Relaxed structures: I-43d Cu15Si4(100) on Ccce AuSn4(010)

1 cell of Cu15Si4(100) on 2 of AuSn4(010), with [010] along [101]; the film is strained by −3.7% and −3.9% in the plane and +4.4% along its normal. The learned potential PET-MAD placed the film on the substrate, for up to three pairs of terminations. DFT then relaxed up to 6 Å on each side of the interface, with the rest of the substrate held and the rest of the film rigid, and the same atoms of each slab alone.

The interface (8 Au, 75 Cu, 20 Si and 32 Sn atoms), relaxed in r2SCAN+rVV10:
135
Lattice="6.5157 6.5326 0 -6.5157 6.5326 0 0 0 36" pbc="T T F"
Au -0.003 6.525 6.579
Au -0.003 13.058 6.579
Sn 1.808 1.851 7.02
Sn -4.662 4.696 6.959
Sn -1.818 4.671 7.024
Sn 1.854 4.696 6.959
Sn -1.86 8.356 6.964
Sn 1.807 8.383 7.02
Sn 4.655 8.356 6.964
Sn -1.818 11.204 7.024
Sn 1.076 1.083 9.825
Sn -1.073 5.458 9.826
Sn 5.443 5.458 9.826
Sn 1.076 7.616 9.825
Sn -2.182 2.194 9.855
Sn -4.335 4.349 9.856
Sn 2.18 4.349 9.856
Sn -2.182 8.726 9.855
Au 0 3.266 11.379
Au -3.258 6.533 11.379
Au 3.258 6.533 11.379
Au 0 9.799 11.379
Sn -0.862 7.415 12.635
Sn -2.256 4.226 12.796
Sn 2.052 2.089 12.926
Sn 4.316 4.353 12.975
Sn 1.096 11.94 12.953
Sn 1.23 5.297 13.063
Sn 2.173 8.591 13.131
Sn 5.353 7.63 13.188
Sn -0.949 8.227 15.446
Sn -1.638 5.237 15.453
Sn -4.161 6.827 15.525
Au -3.388 9.499 15.516
Sn 4.54 5.507 15.828
Sn 0.683 10.666 15.835
Sn 2.069 7.191 16.313
Au 3.217 9.723 16.334
Sn 0.95 4.291 16.506
Sn -0.958 1.803 16.58
Cu 1.526 1.778 17.588
Cu -0.402 6.555 17.592
Cu -2.558 8.271 17.769
Cu 3.408 4.244 17.902
Cu -2.705 5.549 17.904
Si -5.048 5.901 18.009
Si -0.35 8.954 18.167
Cu -0.665 11.344 18.23
Cu 3.794 6.694 18.513
Cu 1.685 10.123 18.458
Cu -2.336 2.911 18.782
Cu -0.296 0.648 18.921
Cu 1.519 7.667 18.919
Cu 0.031 3.078 19.074
Cu 1.422 5.234 19.062
Si 2.315 2.977 19.622
Si -1.014 5.113 19.583
Cu -3.903 7.144 19.616
Cu -1.372 7.453 19.726
Cu -1.858 9.833 19.866
Cu -3.453 4.81 20.106
Si 4.876 5.628 20.426
Cu 0.709 11.907 20.355
Cu 0.449 9.273 20.466
Si 2.775 8.968 20.583
Cu 2.756 6.63 20.828
Cu 4.919 7.947 20.796
Cu 0.873 1.595 21.049
Cu 0.363 6.504 21.08
Cu 0.684 4.077 21.243
Cu -1.754 3.727 21.423
Cu 3.122 4.31 21.48
Cu -3.289 8.416 21.645
Cu -1.959 6.147 21.696
Si -4.305 6.259 22.065
Si -0.987 8.348 22.113
Cu -0.748 10.723 22.101
Cu 1.859 10.456 22.156
Cu 6.312 6.507 22.47
Cu 1.45 8.107 22.529
Cu 4.006 6.035 22.9
Cu 3.758 8.617 22.901
Si -0.415 2.367 22.952
Si 1.661 5.692 22.956
Cu 1.736 3.391 23.378
Cu -0.51 4.682 23.378
Cu -2.937 4.858 23.617
Cu -2.355 9.747 23.617
Cu -2.645 7.303 23.768
Cu -0.206 7.01 23.924
Cu -5.085 7.596 23.923
Cu -0.031 9.441 24.159
Cu 1.256 11.695 24.16
Cu 2.582 7.167 24.627
Cu 5.159 7.437 24.629
Si 2.266 9.513 24.553
Si -1.043 11.626 24.553
Cu -1.853 3.21 25
Cu 3.078 4.86 25.001
Cu 0.445 2.724 25.388
Cu 0.781 5.349 25.388
Si -1.589 5.639 25.436
Si -3.701 8.963 25.437
Cu -3.753 6.664 25.891
Cu -1.54 7.932 25.897
Cu -6.172 6.505 26.064
Cu 0.881 8.095 26.062
Cu 0.614 10.566 26.211
Cu -3.468 4.336 26.378
Cu -1.819 10.263 26.372
Cu 4.547 6.154 26.675
Cu 3.195 8.445 26.673
Si -1.007 1.809 27.094
Cu 1.948 3.923 27.072
Cu -0.724 4.146 27.072
Si 2.233 6.263 27.098
Cu 1.43 1.639 27.452
Cu -0.199 6.427 27.453
Si -4.881 5.7 27.932
Si -0.406 8.895 27.928
Cu -2.562 5.888 27.982
Cu -2.722 8.72 27.989
Cu 1.717 9.92 28.296
Cu -0.493 11.206 28.294
Cu -2.42 3.25 28.614
Cu 3.644 4.819 28.617
Cu -0.197 0.426 28.836
Cu 3.867 7.301 28.755
Cu 1.413 7.639 28.847
Cu -0.009 2.898 29.15
Cu 1.23 5.167 29.154
Si 2.274 3.086 29.519
Si -1.053 4.98 29.525
Cu -4.003 7.287 29.48
Cu -1.284 7.312 29.483

The strained slab of I-43d Cu15Si4(100) alone (75 Cu and 20 Si atoms), relaxed in r2SCAN+rVV10:
95
Lattice="6.5157 6.5326 0 -6.5157 6.5326 0 0 0 25.6" pbc="T T F"
Cu 1.565 1.709 6.876
Si -5.06 5.92 7.001
Cu -0.383 6.657 6.988
Cu -2.523 8.318 7.026
Cu 3.513 4.283 7.193
Cu -2.741 5.714 7.151
Si -0.292 8.992 7.167
Cu -0.577 11.301 7.437
Cu 1.759 10.199 7.561
Cu 3.757 6.651 7.759
Cu -0.36 0.655 7.939
Cu -2.308 2.949 7.917
Cu 1.599 7.712 7.988
Cu 0.031 3.048 8.241
Cu 1.454 5.252 8.172
Si 2.321 2.996 8.726
Si -0.991 5.099 8.661
Cu -3.946 7.117 8.841
Cu -1.424 7.498 8.984
Cu -1.805 9.83 9.096
Cu -3.423 4.818 9.301
Cu 0.749 11.981 9.497
Si 4.915 5.629 9.558
Cu 0.469 9.265 9.557
Si 2.793 8.979 9.667
Cu 4.944 7.943 9.901
Cu 2.771 6.66 10.021
Cu 0.869 1.633 10.211
Cu 0.391 6.53 10.166
Cu 0.709 4.114 10.377
Cu -1.7 3.714 10.551
Cu 3.129 4.337 10.603
Cu -3.288 8.441 10.797
Cu -1.914 6.131 10.872
Si -4.281 6.265 11.235
Si -0.969 8.369 11.26
Cu 1.88 10.451 11.287
Cu -0.698 10.743 11.251
Cu 6.325 6.526 11.624
Cu 1.449 8.122 11.663
Cu 3.771 8.623 12.024
Si -0.398 2.385 12.107
Si 1.663 5.708 12.089
Cu 4.021 6.029 12.059
Cu 1.754 3.401 12.52
Cu -0.493 4.692 12.52
Cu -2.919 4.869 12.759
Cu -2.337 9.758 12.759
Cu -2.627 7.314 12.911
Cu -0.188 7.021 13.066
Cu -5.067 7.607 13.066
Cu -0.013 9.452 13.302
Cu 1.274 11.706 13.303
Si 2.284 9.524 13.695
Si -1.025 11.637 13.695
Cu 2.6 7.178 13.769
Cu 5.177 7.448 13.771
Cu -1.836 3.221 14.142
Cu 3.096 4.871 14.144
Cu 0.463 2.735 14.53
Cu 0.799 5.36 14.531
Si -1.571 5.65 14.578
Si -3.684 8.974 14.579
Cu -3.735 6.675 15.033
Cu -1.522 7.943 15.04
Cu -6.154 6.515 15.207
Cu 0.898 8.106 15.205
Cu 0.632 10.577 15.354
Cu -3.45 4.347 15.52
Cu -1.801 10.274 15.514
Cu 4.565 6.165 15.818
Cu 3.213 8.456 15.816
Si -0.989 1.819 16.237
Cu 1.965 3.934 16.215
Cu -0.707 4.157 16.214
Si 2.251 6.274 16.24
Cu 1.448 1.65 16.594
Cu -0.182 6.438 16.595
Si -4.864 5.711 17.074
Cu -2.544 5.899 17.125
Cu -2.704 8.73 17.131
Si -0.388 8.906 17.071
Cu 1.735 9.931 17.438
Cu -0.475 11.217 17.437
Cu -2.403 3.261 17.756
Cu 3.662 4.83 17.759
Cu 3.884 7.311 17.897
Cu -0.179 0.437 17.979
Cu 1.431 7.65 17.989
Cu 0.009 2.909 18.292
Cu 1.248 5.178 18.296
Cu -3.985 7.298 18.622
Cu -1.266 7.323 18.625
Si 2.292 3.097 18.661
Si -1.035 4.991 18.668

The interface (8 Au, 75 Cu, 20 Si and 32 Sn atoms), relaxed in r2SCAN+rVV10:
135
Lattice="6.5157 6.5326 0 -6.5157 6.5326 0 0 0 36" pbc="T T F"
Au -0.003 6.525 6.531
Au -0.003 13.058 6.531
Sn -4.662 4.696 6.912
Sn 1.854 4.696 6.912
Sn -1.86 8.356 6.917
Sn 4.655 8.356 6.917
Sn 1.808 1.851 6.972
Sn -1.818 4.671 6.976
Sn 1.807 8.383 6.972
Sn -1.818 11.204 6.976
Sn 1.076 1.083 9.777
Sn -2.182 2.194 9.808
Sn -4.335 4.349 9.809
Sn 2.18 4.349 9.809
Sn -1.073 5.458 9.778
Sn 5.443 5.458 9.778
Sn 1.076 7.616 9.777
Sn -2.182 8.726 9.808
Au 0 3.266 11.331
Au -3.258 6.533 11.331
Au 3.258 6.533 11.331
Au 0 9.799 11.331
Sn 4.278 4.346 12.801
Sn -5.488 5.528 12.829
Sn -1.085 7.597 12.784
Sn 2.26 8.788 12.819
Sn 1.032 5.394 12.86
Sn -1.118 1.246 13.009
Sn -2.119 4.459 13.065
Sn 2.116 2.154 13.172
Sn 2.06 7.124 15.321
Sn 4.707 5.463 15.6
Sn -0.709 8.491 15.565
Sn 1.14 11.005 15.571
Sn 0.778 4.311 15.771
Au -3.312 9.533 15.883
Sn -1.003 1.907 16.198
Sn -2.106 5.148 16.264
Sn -4.656 7.213 16.563
Au 2.904 9.371 16.964
Cu -2.181 7.489 17.511
Cu 0.213 6.872 17.599
Cu 0.344 9.751 17.803
Si 2.546 6.952 18.006
Si -2.013 10.052 17.973
Cu 2.282 4.543 18.064
Cu 4.517 5.795 18.319
Cu 0.44 12.322 18.265
Cu -0.172 4.271 18.421
Cu 0.339 1.762 18.578
Cu 4.407 8.243 18.751
Cu -3.777 8.735 18.892
Cu -2.467 4.155 18.975
Cu -3.833 6.322 19.082
Si -1.388 6.217 19.44
Cu 1.462 8.339 19.503
Cu -1.075 8.55 19.489
Si 1.786 10.682 19.512
Cu 1.066 5.979 19.798
Cu -0.602 10.895 19.924
Si 1.254 3.594 20.247
Cu 3.556 4.058 20.242
Cu 3.361 6.663 20.35
Si 5.754 6.796 20.258
Cu -0.888 2.623 20.653
Cu -5.178 7.853 20.809
Cu 3.207 9.259 20.941
Cu -2.736 7.635 21.01
Cu -3.023 5.185 21.145
Cu -0.549 4.934 21.311
Cu -5.485 5.508 21.335
Cu -0.411 7.35 21.519
Cu 0.883 9.603 21.548
Si -1.453 9.55 21.917
Cu 2.114 5.093 21.964
Cu 4.779 5.386 21.985
Si 1.878 7.442 21.991
Cu 2.686 2.797 22.359
Cu 4.33 7.709 22.413
Cu 0.088 0.624 22.804
Cu 0.354 3.213 22.752
Si -1.981 3.559 22.805
Si -4.075 6.887 22.839
Cu -4.157 4.574 23.248
Cu -1.918 5.864 23.245
Cu 0.507 6.043 23.489
Cu -0.075 10.932 23.488
Cu 0.215 8.488 23.64
Cu -2.224 8.195 23.796
Cu 2.655 8.782 23.795
Cu 2.83 6.348 24.032
Cu -2.399 10.627 24.031
Si 1.826 4.168 24.407
Cu 1.534 1.822 24.491
Cu -1.05 2.098 24.504
Si 5.142 6.269 24.457
Cu -0.586 4.426 24.901
Cu -5.521 6.063 24.874
Cu -2.883 3.922 25.26
Cu -3.205 6.531 25.27
Si -0.826 6.848 25.317
Si 1.279 10.162 25.279
Cu -0.949 9.222 25.638
Cu 1.31 7.895 25.808
Cu 3.741 7.718 25.92
Cu -3.33 9.331 25.963
Cu 3.59 5.254 26.12
Cu 1.121 5.555 26.194
Cu -0.507 11.476 26.4
Cu 0.884 3.127 26.498
Cu -0.468 0.832 26.584
Si -1.406 3.032 26.944
Cu -4.469 5.112 26.949
Si -4.645 7.473 26.941
Cu -1.781 5.362 26.973
Cu -2.113 7.687 27.257
Cu 2.745 9.392 27.372
Cu 0.362 9.532 27.613
Si 2.514 6.905 27.819
Si -1.983 10.084 27.843
Cu 0.197 6.968 27.931
Cu 2.368 4.567 28.141
Cu 4.611 5.835 28.312
Cu -0.003 4.49 28.432
Cu 0.26 2.111 28.625
Cu -6.005 6.236 28.607
Cu 4.375 8.139 28.702
Cu -3.803 8.802 28.699
Cu -3.528 6.352 28.909
Cu -2.38 4.063 29.083
Si 1.827 10.849 29.298
Cu -1.191 8.413 29.402
Cu 1.603 8.494 29.385
Si -1.307 6.114 29.507
Cu -0.464 10.754 29.556

The strained slab of I-43d Cu15Si4(100) alone (75 Cu and 20 Si atoms), relaxed in r2SCAN+rVV10:
95
Lattice="6.5157 6.5326 0 -6.5157 6.5326 0 0 0 25.6" pbc="T T F"
Si 2.593 6.968 6.819
Cu -2.025 7.823 6.859
Cu 0.304 6.934 7.004
Cu 0.116 9.896 7.007
Si -2.217 10.099 7.061
Cu 4.575 5.846 7.36
Cu 2.267 4.768 7.495
Cu -6.003 6.106 7.691
Cu 0.071 1.985 7.773
Cu -0.142 4.433 7.752
Cu -4.055 8.785 7.83
Cu 4.211 8.255 7.914
Cu -3.7 6.357 8.055
Cu -2.455 4.095 8.22
Cu 1.74 8.485 8.393
Si -1.432 6.252 8.549
Si 1.753 10.794 8.571
Cu -0.782 8.576 8.792
Cu -0.712 10.985 9.05
Cu 0.975 6.202 9.199
Cu 3.546 3.844 9.442
Cu 3.296 6.539 9.444
Si 1.206 3.613 9.484
Si 5.627 6.849 9.458
Cu -5.227 7.788 9.829
Cu -0.987 2.637 9.872
Cu -2.809 7.797 9.947
Cu 3.111 9.365 10.194
Cu -3.099 5.34 10.287
Cu -0.653 4.933 10.474
Cu 0.95 12.008 10.5
Cu 0.782 9.555 10.598
Cu -0.61 7.317 10.826
Si 1.813 7.434 11.138
Si -1.497 9.553 11.129
Cu 2.125 5.061 11.156
Cu 4.732 5.382 11.154
Cu 2.598 2.739 11.524
Cu 4.248 7.692 11.541
Cu 0.053 0.656 11.931
Cu 0.297 3.253 11.929
Si -4.103 6.891 11.948
Si -2.034 3.563 11.998
Cu -4.206 4.568 12.38
Cu -1.977 5.845 12.446
Cu 0.468 6.04 12.646
Cu -0.114 10.929 12.646
Cu 0.176 8.485 12.797
Cu -2.263 8.192 12.953
Cu 2.616 8.779 12.952
Cu 4.078 4.091 13.188
Cu 2.791 6.346 13.189
Cu 1.496 1.819 13.649
Si 1.787 4.165 13.564
Si 5.103 6.267 13.614
Cu -1.089 2.095 13.661
Cu -5.559 6.06 14.031
Cu -0.625 4.423 14.058
Cu -2.922 3.919 14.417
Cu -3.243 6.528 14.428
Si 1.24 10.159 14.437
Si -0.865 6.845 14.475
Cu -0.988 9.219 14.795
Cu 1.271 7.892 14.966
Cu 3.702 7.716 15.077
Cu -3.369 9.328 15.12
Cu 3.551 5.251 15.277
Cu 1.083 5.552 15.351
Cu -0.546 11.473 15.557
Cu -0.506 0.83 15.741
Cu 0.846 3.124 15.655
Si -1.445 3.03 16.101
Cu -4.508 5.109 16.106
Cu -1.82 5.359 16.131
Si -4.684 7.47 16.098
Cu -2.152 7.685 16.414
Cu 2.707 9.389 16.529
Cu 0.323 9.529 16.771
Si 2.475 6.902 16.976
Si -2.022 10.081 17
Cu 0.158 6.965 17.088
Cu 2.329 4.564 17.298
Cu 4.572 5.832 17.469
Cu -0.041 4.487 17.589
Cu 0.221 2.108 17.783
Cu -6.044 6.233 17.765
Cu 4.336 8.136 17.86
Cu -3.842 8.799 17.856
Cu -3.567 6.349 18.066
Cu -2.419 4.06 18.24
Cu 1.564 8.492 18.543
Si 1.788 10.846 18.456
Cu -1.23 8.41 18.56
Si -1.346 6.111 18.664
Cu -0.503 10.751 18.714

The interface (8 Au, 75 Cu, 20 Si and 32 Sn atoms), relaxed in r2SCAN+rVV10:
135
Lattice="6.5157 6.5326 0 -6.5157 6.5326 0 0 0 36" pbc="T T F"
Au -0.003 6.525 6.542
Au -0.003 13.058 6.542
Sn -4.662 4.696 6.922
Sn 1.854 4.696 6.922
Sn -1.86 8.356 6.927
Sn 4.655 8.356 6.927
Sn 1.808 1.851 6.982
Sn -1.818 4.671 6.987
Sn 1.807 8.383 6.982
Sn -1.818 11.204 6.987
Sn 1.076 1.083 9.787
Sn -2.182 2.194 9.818
Sn -4.335 4.349 9.819
Sn 2.18 4.349 9.819
Sn -1.073 5.458 9.789
Sn 5.443 5.458 9.789
Sn 1.076 7.616 9.787
Sn -2.182 8.726 9.818
Au 0 3.266 11.342
Au -3.258 6.533 11.342
Au 3.258 6.533 11.342
Au 0 9.799 11.342
Sn 4.262 4.283 12.845
Sn -5.451 5.471 12.824
Sn -1.06 7.551 12.841
Sn 2.251 8.747 12.773
Sn -1.032 1.139 12.864
Sn 1.102 5.32 12.979
Sn -2.138 4.378 13.137
Sn -4.429 8.601 13.105
Sn 4.483 5.988 15.339
Sn 1.838 7.72 15.558
Sn -1.072 8.7 15.56
Sn -0.715 2.324 15.738
Sn 0.915 11.437 15.736
Au -3.128 3.667 15.849
Sn 1.031 4.736 16.124
Sn -4.432 7.791 16.544
Sn -1.919 6.024 16.556
Au 3.583 3.773 16.891
Cu 6.337 6.382 17.64
Cu -0.383 10.089 17.723
Si 1.971 9.704 17.866
Si 3.966 6.32 17.974
Cu 4.206 8.722 18.035
Cu -0.486 7.465 18.26
Cu 1.963 7.455 18.26
Cu 0.127 2.421 18.393
Cu -0.366 4.932 18.497
Cu -2.826 4.575 18.732
Cu 2.107 5.016 18.669
Cu 2.413 2.593 18.964
Cu -2.772 6.972 18.982
Cu 1.102 11.288 19.315
Si -5.151 7.04 19.438
Si -1.821 9.144 19.439
Cu -1.44 11.48 19.48
Cu 5.395 7.306 19.789
Cu 0.569 8.949 19.852
Si -1.294 3.157 20.195
Si 0.734 6.473 20.184
Cu 2.918 9.277 20.181
Cu 3.111 6.617 20.285
Cu 0.851 4.125 20.583
Cu -1.383 5.437 20.697
Cu 3.278 4.023 20.876
Cu -3.807 5.611 20.911
Cu -3.502 8.076 21.099
Cu 0.534 1.812 21.246
Cu -1.048 7.771 21.263
Cu 0.383 12.43 21.445
Cu -0.927 10.194 21.509
Si 4.606 5.845 21.925
Cu 1.684 7.896 21.908
Cu 4.335 8.199 21.918
Si 1.416 10.258 21.869
Cu -2.709 3.968 22.314
Cu 2.15 5.576 22.344
Si 1.954 3.188 22.747
Cu -0.384 3.512 22.691
Cu -0.133 6.106 22.731
Si -2.477 6.386 22.765
Cu -4.638 7.407 23.176
Cu -2.396 8.697 23.196
Cu -0.545 0.699 23.427
Cu 0.036 8.875 23.428
Cu -0.255 11.32 23.579
Cu 3.821 4.495 23.735
Cu -4.331 5.081 23.734
Cu 3.646 6.926 23.97
Cu 2.359 9.18 23.971
Si -1.856 2.574 24.367
Cu 1.042 4.647 24.435
Cu -1.548 4.927 24.437
Si 1.348 7.003 24.369
Cu 0.543 2.337 24.817
Cu -1.052 7.237 24.817
Si -5.717 6.45 25.232
Cu -3.353 6.75 25.205
Cu -3.673 9.356 25.206
Si -1.31 9.655 25.233
Cu 5.109 5.423 25.663
Cu 0.897 10.677 25.66
Cu -3.217 3.961 25.893
Cu 2.709 5.613 25.895
Cu 3.001 8.053 26.067
Cu -1.09 1.219 26.198
Cu 0.576 8.351 26.206
Cu -0.912 3.639 26.465
Cu 0.402 5.93 26.466
Si 1.386 3.75 26.89
Si -1.898 5.822 26.892
Cu -4.86 7.933 26.907
Cu -2.167 8.172 26.907
Cu 3.768 3.932 27.265
Cu -4.28 5.639 27.263
Cu -0.43 10.056 27.577
Cu -0.081 12.584 27.575
Si 4.037 6.363 27.777
Si 1.968 9.742 27.776
Cu 1.887 7.424 28.184
Cu 4.124 8.685 28.177
Cu 0.007 2.425 28.464
Cu -0.512 7.149 28.461
Cu -0.26 4.785 28.567
Cu -2.684 4.446 28.68
Cu 2.167 5.127 28.673
Cu 2.445 2.663 28.962
Cu -2.95 6.909 28.961
Si -5.225 7.168 29.326
Si -1.798 8.936 29.329
Cu -1.628 11.255 29.342
Cu 1.115 11.38 29.34
Cu 5.474 7.075 29.554
Cu 0.533 9.028 29.557

The strained slab of I-43d Cu15Si4(100) alone (75 Cu and 20 Si atoms), relaxed in r2SCAN+rVV10:
95
Lattice="6.5157 6.5326 0 -6.5157 6.5326 0 0 0 25.6" pbc="T T F"
Si 3.902 6.379 6.856
Cu 6.217 6.401 6.93
Cu -0.168 9.715 6.93
Si 2.147 9.736 6.856
Cu 1.865 7.474 7.3
Cu 4.183 8.64 7.3
Cu 0.103 2.354 7.63
Cu -0.569 7.229 7.63
Cu -0.234 4.792 7.68
Cu -2.691 4.556 7.799
Cu 2.225 5.025 7.798
Cu 2.397 2.641 8.089
Cu -2.863 6.94 8.091
Cu 1.134 11.287 8.313
Cu -1.599 11.361 8.314
Si -5.148 7.059 8.501
Si -1.834 9.057 8.5
Cu 5.402 7.202 9.044
Cu 0.646 8.914 9.044
Cu 3.126 6.729 9.348
Cu 2.923 9.386 9.348
Si -1.27 3.15 9.368
Si 0.803 6.432 9.368
Cu 0.913 4.085 9.732
Cu -1.38 5.496 9.734
Cu 3.331 4.016 9.991
Cu -3.798 5.567 9.993
Cu -3.491 8.058 10.218
Cu 0.559 1.78 10.403
Cu -1.026 7.802 10.402
Cu -0.892 10.239 10.544
Cu 0.424 12.408 10.544
Si 4.623 5.86 11.019
Si 1.425 10.255 11.02
Cu 1.728 7.884 11.073
Cu 4.321 8.232 11.073
Cu -2.655 4.011 11.436
Cu 2.187 5.571 11.434
Cu -0.349 3.498 11.822
Cu -0.117 6.087 11.823
Si 1.989 3.181 11.865
Si -2.456 6.401 11.867
Cu -4.61 7.409 12.311
Cu -2.372 8.707 12.31
Cu -0.524 0.703 12.536
Cu 0.057 8.879 12.536
Cu -0.234 11.324 12.688
Cu 3.842 4.498 12.843
Cu -4.311 5.085 12.842
Cu 3.667 6.93 13.078
Cu 2.38 9.184 13.079
Si -1.836 2.578 13.475
Cu 1.063 4.651 13.544
Cu -1.527 4.931 13.545
Si 1.369 7.007 13.477
Cu 0.563 2.341 13.925
Cu -1.031 7.241 13.925
Si -5.696 6.454 14.341
Cu -3.332 6.754 14.314
Cu -3.652 9.36 14.314
Si -1.289 9.659 14.341
Cu 5.13 5.427 14.772
Cu 0.918 10.681 14.768
Cu -3.196 3.965 15.002
Cu 2.729 5.617 15.003
Cu 3.022 8.057 15.176
Cu -1.069 1.223 15.307
Cu 0.596 8.354 15.314
Cu -0.891 3.643 15.574
Cu 0.423 5.934 15.574
Si 1.407 3.754 15.999
Si -1.877 5.826 16
Cu -4.839 7.937 16.015
Cu -2.146 8.176 16.016
Cu 3.789 3.936 16.373
Cu -4.26 5.643 16.372
Cu -0.409 10.06 16.686
Cu -0.06 12.588 16.684
Si 4.057 6.367 16.885
Si 1.989 9.746 16.885
Cu 1.908 7.428 17.292
Cu 4.144 8.688 17.286
Cu 0.027 2.429 17.572
Cu -0.492 7.153 17.569
Cu -0.239 4.789 17.676
Cu -2.663 4.45 17.789
Cu 2.188 5.131 17.782
Cu 2.466 2.667 18.07
Cu -2.929 6.912 18.069
Si -5.204 7.172 18.434
Si -1.777 8.94 18.438
Cu 1.136 11.384 18.448
Cu -1.607 11.259 18.451
Cu 5.495 7.079 18.662
Cu 0.553 9.032 18.666
